Relaxed structures: YFe6Si6

Films of YFe6Si6 with (10-11) faces were cut to different thicknesses. Each has the bulk's composition, and bare surfaces. Indices refer to the conventional cell of the ordered crystal (P6/mmm). The in-plane lattice was held at the bulk's, and all atoms relaxed.

The (10-11) surface of YFe6Si6 (P6/mmm), 3.7 Å film, spin-polarized, relaxed in r2SCAN:
13
Lattice="4.9562 0 0 -2.4781 9.0093 0 0 0 15.592" pbc="T T F"
Si 0 1.435 6.549
Si 2.478 4.771 6.633
Fe 0 3.942 6.824
Fe -1.239 8.404 6.88
Fe 1.239 8.404 6.88
Si 0 6.341 7.291
Y 2.478 2.07 7.796
Si 2.478 6.809 8.301
Fe -1.239 4.746 8.712
Fe 1.239 4.746 8.712
Fe 0 0.198 8.768
Si 0 2.705 9.043
Si 0 8.378 8.959

The (10-11) surface of YFe6Si6 (P6/mmm), 3.7 Å film, spin-polarized, relaxed in PBEsol:
13
Lattice="4.8744 0 0 -2.4372 8.809 0 0 0 15.592" pbc="T T F"
Si 0 1.365 6.535
Si 2.437 4.612 6.593
Fe 0 3.797 6.806
Fe -1.197 8.221 6.963
Fe 1.197 8.221 6.963
Si 0 6.181 7.275
Y 2.437 2.024 7.796
Si 2.437 6.677 8.317
Fe -1.24 4.637 8.629
Fe 1.24 4.637 8.629
Fe 0 0.252 8.786
Si 0 8.245 8.999
Si 0 2.683 9.057

The (10-11) surface of YFe6Si6 (P6/mmm), 7.4 Å film, spin-polarized, relaxed in r2SCAN:
26
Lattice="4.9562 0 0 -2.4781 9.0093 0 0 0 19.2971" pbc="T T F"
Si 0 1.358 6.448
Si 2.478 4.894 6.635
Fe 0 3.925 6.851
Fe -1.206 8.369 6.887
Fe 1.206 8.369 6.887
Si 0 6.272 7.144
Y 2.478 2.139 7.53
Si 2.478 6.848 8.268
Fe 0 0.284 8.72
Fe -1.208 4.838 8.77
Fe 1.208 4.838 8.77
Si 0 2.755 9.023
Si 0 8.678 9.118
Si 0 6.542 10.179
Si 2.478 3.456 10.274
Fe 1.27 1.373 10.527
Fe 3.686 1.373 10.527
Fe 2.478 5.926 10.577
Si 2.478 8.372 11.029
Y 0 4.072 11.767
Si 0 8.948 12.153
Fe 2.478 2.285 12.447
Fe -1.206 6.851 12.411
Fe 1.206 6.851 12.411
Si 0 1.317 12.662
Si 2.478 4.853 12.85

The (10-11) surface of YFe6Si6 (P6/mmm), 7.4 Å film, spin-polarized, relaxed in PBEsol:
26
Lattice="4.8744 0 0 -2.4372 8.809 0 0 0 19.2971" pbc="T T F"
Si 0 1.25 6.465
Si 2.437 4.684 6.71
Fe 0 3.715 6.895
Fe -1.142 8.166 7.017
Fe 1.142 8.166 7.017
Si 0 6.061 7.119
Y 2.437 2.041 7.574
Si 2.437 6.689 8.288
Fe 0 0.284 8.746
Fe -1.194 4.722 8.787
Fe 1.194 4.722 8.787
Si 0 2.703 9.044
Si 0 8.506 9.158
Si 0 6.375 10.14
Si 2.437 3.37 10.253
Fe 1.243 1.351 10.51
Fe 3.631 1.351 10.51
Fe 2.437 5.789 10.551
Si 2.437 8.193 11.009
Y 0 4.031 11.723
Si 2.437 0.011 12.178
Fe -1.142 6.716 12.28
Fe 1.142 6.716 12.28
Fe 2.437 2.358 12.403
Si 0 1.388 12.588
Si 2.437 4.822 12.832

The (10-11) surface of YFe6Si6 (P6/mmm), 11.1 Å film, spin-polarized, relaxed in r2SCAN:
39
Lattice="4.9562 0 0 -2.4781 9.0093 0 0 0 23.0023" pbc="T T F"
Si 0 1.361 6.394
Si 2.478 4.97 6.585
Fe 0 3.943 6.798
Fe -1.206 8.381 6.874
Fe 1.206 8.381 6.874
Si 0 6.291 7.128
Y 2.478 2.164 7.424
Si 2.478 6.887 8.291
Fe 0 0.312 8.696
Fe -1.215 4.854 8.734
Fe 1.215 4.854 8.734
Si 0 2.736 8.922
Si 0 8.732 9.089
Si 2.478 3.412 10.166
Si 0 6.625 10.17
Fe 1.236 1.372 10.559
Fe 3.72 1.372 10.559
Fe 2.478 5.899 10.577
Si 2.478 8.312 10.892
Y 0 4.14 11.501
Si 0 8.979 12.11
Fe 2.478 2.382 12.425
Fe -1.236 6.909 12.443
Fe 1.236 6.909 12.443
Si 0 1.655 12.832
Si 2.478 4.869 12.836
Si 2.478 8.558 13.913
Si 0 5.545 14.081
Fe 1.215 3.426 14.268
Fe 3.742 3.426 14.268
Fe 0 7.969 14.307
Si 2.478 1.394 14.711
Y 2.478 6.116 15.578
Si 0 1.99 15.875
Fe -1.272 8.91 16.128
Fe 1.272 8.91 16.128
Fe 0 4.338 16.204
Si 2.478 3.31 16.417
Si 0 6.92 16.609

The (10-11) surface of YFe6Si6 (P6/mmm), 11.1 Å film, spin-polarized, relaxed in PBEsol:
39
Lattice="4.8744 0 0 -2.4372 8.809 0 0 0 23.0023" pbc="T T F"
Si 0 1.241 6.446
Si 2.437 4.723 6.715
Fe 0 3.728 6.879
Fe -1.146 8.157 7.032
Fe 1.146 8.157 7.032
Si 0 6.068 7.136
Y 2.437 2.05 7.528
Si 2.437 6.707 8.356
Fe 0 0.301 8.741
Fe -1.192 4.722 8.782
Fe 1.192 4.722 8.782
Si 0 2.668 8.988
Si 0 8.549 9.161
Si 2.437 3.328 10.208
Si 0 6.456 10.222
Fe 1.215 1.336 10.567
Fe 3.66 1.336 10.567
Fe 2.437 5.76 10.576
Si 2.437 8.118 10.911
Y 0 4.048 11.501
Si 0 8.788 12.091
Fe 2.437 2.337 12.427
Fe -1.215 6.761 12.435
Fe 1.215 6.761 12.435
Si 0 1.641 12.781
Si 2.437 4.769 12.795
Si 2.437 8.357 13.842
Si 0 5.429 14.014
Fe 1.192 3.375 14.22
Fe 3.683 3.375 14.22
Fe 0 7.796 14.261
Si 2.437 1.39 14.646
Y 2.437 6.047 15.475
Si 0 2.029 15.866
Fe -1.291 8.749 15.97
Fe 1.291 8.749 15.97
Fe 0 4.368 16.123
Si 2.437 3.374 16.287
Si 0 6.855 16.556
